Relaxed structures: R-3m RbLuO2(0001) on Pn-3m Cu2O(111)

6 cells of RbLuO2(0001) on 2 of Cu2O(111), with [1-100] along [10-1]; the film is strained by +2.8% and +2.8% in the plane and −1.3% along its normal. The learned potential PET-MAD placed the film on the substrate, for up to three pairs of terminations. DFT then relaxed up to 6 Å on each side of the interface, with the rest of the substrate held and the rest of the film rigid, and the same atoms of each slab alone.

The interface (72 Cu, 18 Lu, 72 O and 18 Rb atoms), relaxed in r2SCAN+rVV10:
180
Lattice="5.996 0 0 0 10.3853 0 0 0 56" pbc="T T F"
O 2.999 1.243 7.093
O 0.001 6.436 7.093
Cu 1.519 0.443 7.747
Cu 4.517 5.636 7.747
Cu 4.487 0.474 7.764
Cu 2.973 2.923 7.759
Cu 1.489 5.667 7.764
Cu 5.971 8.116 7.759
Cu 0.066 2.376 7.976
Cu 3.064 7.569 7.976
O 2.997 4.707 8.25
O 5.995 9.9 8.25
O 5.98 3.453 9.539
O 2.982 8.646 9.539
Cu 3.002 4.97 10.088
Cu 5.988 5.177 10.117
Cu 0.004 10.162 10.088
Cu 2.99 10.37 10.117
Cu 1.473 2.617 10.211
Cu 4.5 2.603 10.204
Cu 1.502 7.796 10.204
Cu 4.471 7.809 10.211
O 2.985 1.713 10.725
O 5.983 6.906 10.725
O 0 0 11.923
O 2.998 5.193 11.923
Cu 0 1.731 12.535
Cu 2.998 1.731 12.535
Cu 1.499 4.327 12.535
Cu 4.497 4.327 12.535
Cu 0 6.923 12.535
Cu 2.998 6.923 12.535
Cu 1.499 9.52 12.535
Cu 4.497 9.52 12.535
O 0 3.462 13.147
O 2.998 8.654 13.147
O 2.998 1.731 14.371
O 0 6.923 14.371
Cu 1.499 0.865 14.983
Cu 4.497 0.865 14.983
Cu 0 3.462 14.983
Cu 2.998 3.462 14.983
Cu 1.499 6.058 14.983
Cu 4.497 6.058 14.983
Cu 0 8.654 14.983
Cu 2.998 8.654 14.983
O 0 0 15.595
O 2.998 5.193 15.595
O 0 3.462 16.819
O 2.998 8.654 16.819
Cu 0 0 17.43
Cu 2.998 0 17.43
Cu 1.499 2.596 17.43
Cu 4.497 2.596 17.43
Cu 0 5.193 17.43
Cu 2.998 5.193 17.43
Cu 1.499 7.789 17.43
Cu 4.497 7.789 17.43
O 2.998 1.731 18.043
O 0 6.923 18.043
O 0 0 19.266
O 2.998 5.193 19.266
Cu 0 1.731 19.878
Cu 2.998 1.731 19.878
Cu 1.499 4.327 19.878
Cu 4.497 4.327 19.878
Cu 0 6.923 19.878
Cu 2.998 6.923 19.878
Cu 1.499 9.52 19.878
Cu 4.497 9.52 19.878
O 0 3.462 20.49
O 2.998 8.654 20.49
O 2.998 1.731 21.714
O 0 6.923 21.714
Cu 1.499 0.865 22.326
Cu 4.497 0.865 22.326
Cu 0 3.462 22.326
Cu 2.998 3.462 22.326
Cu 1.499 6.058 22.326
Cu 4.497 6.058 22.326
Cu 0 8.654 22.326
Cu 2.998 8.654 22.326
O 0.004 0.001 22.968
O 2.994 5.194 22.959
O 0.187 3.458 24.138
O 2.818 8.659 24.139
Cu 3.037 0.053 24.579
Cu 5.971 5.24 24.577
Cu 1.731 2.619 24.676
Cu 1.278 7.816 24.678
Cu 4.712 2.554 24.755
Cu 3.202 5.051 24.794
Cu 4.288 7.75 24.751
Cu 5.802 10.258 24.809
O 3.196 1.739 25.345
O 5.806 6.931 25.332
O 3.43 4.921 26.64
O 5.567 10.12 26.657
Cu 2.386 0.89 26.85
Cu 0.583 6.093 26.861
Cu 2.963 6.676 27.03
Cu 0.04 1.47 27.124
Cu 1.848 4.04 27.073
Cu 5.035 4.104 27.109
Cu 1.134 9.21 27.098
Cu 3.958 9.295 27.091
O 0.429 3.121 27.762
O 2.575 8.297 27.761
Rb 2.047 2.927 30.301
Rb 2.121 6.421 30.305
Rb 2.183 9.862 30.32
O 3.165 1.212 32.211
O 3.158 4.673 32.2
O 3.165 8.133 32.209
O 0.277 2.94 32.306
O 0.279 6.405 32.294
O 0.282 9.866 32.294
Lu 4.24 2.942 33.21
Lu 4.245 6.402 33.216
Lu 4.249 9.867 33.224
Lu 1.215 1.209 33.33
Lu 1.214 4.674 33.327
Lu 1.213 8.135 33.326
O 5.191 4.676 34.349
O 5.194 1.208 34.353
O 2.25 2.943 34.399
O 2.249 6.403 34.397
O 5.195 8.134 34.35
O 2.25 9.864 34.4
Rb 3.225 1.212 36.454
Rb 0.227 2.943 36.454
Rb 3.225 4.674 36.454
Rb 0.227 6.404 36.454
Rb 3.225 8.135 36.454
Rb 0.227 9.866 36.454
O 1.226 1.212 38.554
O 4.224 2.942 38.554
O 1.226 4.673 38.554
O 4.224 6.404 38.554
O 1.226 8.135 38.554
O 4.224 9.866 38.554
Lu 5.223 1.212 39.634
Lu 2.225 2.942 39.634
Lu 5.223 4.673 39.634
Lu 2.225 6.404 39.634
Lu 5.223 8.135 39.634
Lu 2.225 9.866 39.634
O 3.224 1.211 40.714
O 0.226 2.942 40.714
O 3.224 4.673 40.714
O 0.226 6.404 40.714
O 3.224 8.135 40.714
O 0.226 9.866 40.714
Rb 1.226 1.212 42.813
Rb 4.224 2.943 42.813
Rb 1.226 4.674 42.813
Rb 4.224 6.404 42.813
Rb 1.226 8.135 42.813
Rb 4.224 9.866 42.813
O 5.251 1.207 44.892
O 2.202 2.938 44.851
O 5.251 4.669 44.892
O 2.202 6.4 44.851
O 5.251 8.131 44.892
O 2.202 9.862 44.851
Lu 3.239 1.209 45.946
Lu 3.239 4.67 45.946
Lu 3.239 8.132 45.946
Lu 0.205 2.938 46.051
Lu 0.205 6.4 46.051
Lu 0.205 9.862 46.051
O 4.173 2.939 47.016
O 4.173 6.401 47.016
O 4.173 9.862 47.016
O 1.291 1.209 47.106
O 1.291 4.67 47.106
O 1.291 8.132 47.106
Rb 2.323 2.941 48.963
Rb 2.323 6.403 48.963
Rb 2.323 9.865 48.963

The strained slab of R-3m RbLuO2(0001) alone (18 Lu, 36 O and 18 Rb atoms), relaxed in r2SCAN+rVV10:
72
Lattice="5.996 0 0 0 10.3853 0 0 0 32" pbc="T T F"
Rb 2.118 2.937 6.756
Rb 2.118 6.399 6.756
Rb 2.118 9.861 6.756
O 3.162 1.207 8.528
O 3.162 4.669 8.528
O 3.162 8.13 8.528
O 0.287 2.938 8.634
O 0.287 6.4 8.634
O 0.287 9.861 8.634
Lu 4.256 2.938 9.583
Lu 4.256 6.4 9.583
Lu 4.256 9.862 9.583
Lu 1.217 1.207 9.7
Lu 1.217 4.669 9.7
Lu 1.217 8.131 9.7
O 5.196 1.207 10.699
O 2.26 2.938 10.749
O 5.196 4.669 10.699
O 2.26 6.4 10.749
O 5.196 8.131 10.699
O 2.26 9.861 10.749
Rb 3.232 1.208 12.822
Rb 0.234 2.938 12.822
Rb 3.232 4.669 12.822
Rb 0.234 6.4 12.822
Rb 3.232 8.131 12.822
Rb 0.234 9.862 12.822
O 1.234 1.207 14.922
O 4.232 2.938 14.922
O 1.234 4.669 14.922
O 4.232 6.4 14.922
O 1.234 8.131 14.922
O 4.232 9.862 14.922
Lu 5.231 1.207 16.002
Lu 2.233 2.938 16.002
Lu 5.231 4.669 16.002
Lu 2.233 6.4 16.002
Lu 5.231 8.131 16.002
Lu 2.233 9.862 16.002
O 3.232 1.207 17.082
O 0.234 2.938 17.082
O 3.232 4.669 17.082
O 0.234 6.399 17.082
O 3.232 8.13 17.082
O 0.234 9.861 17.082
Rb 1.234 1.208 19.181
Rb 4.232 2.938 19.181
Rb 1.234 4.669 19.181
Rb 4.232 6.4 19.181
Rb 1.234 8.131 19.181
Rb 4.232 9.862 19.181
O 2.209 2.934 21.219
O 2.209 6.396 21.219
O 2.209 9.857 21.219
O 5.259 1.203 21.26
O 5.259 4.665 21.26
O 5.259 8.127 21.26
Lu 3.247 1.204 22.313
Lu 3.247 4.666 22.313
Lu 3.247 8.128 22.313
Lu 0.213 2.934 22.418
Lu 0.213 6.396 22.418
Lu 0.213 9.857 22.418
O 4.181 2.935 23.384
O 4.181 6.396 23.384
O 4.181 9.858 23.384
O 1.299 1.204 23.474
O 1.299 4.666 23.474
O 1.299 8.128 23.474
Rb 2.331 2.937 25.331
Rb 2.331 6.399 25.331
Rb 2.331 9.861 25.331
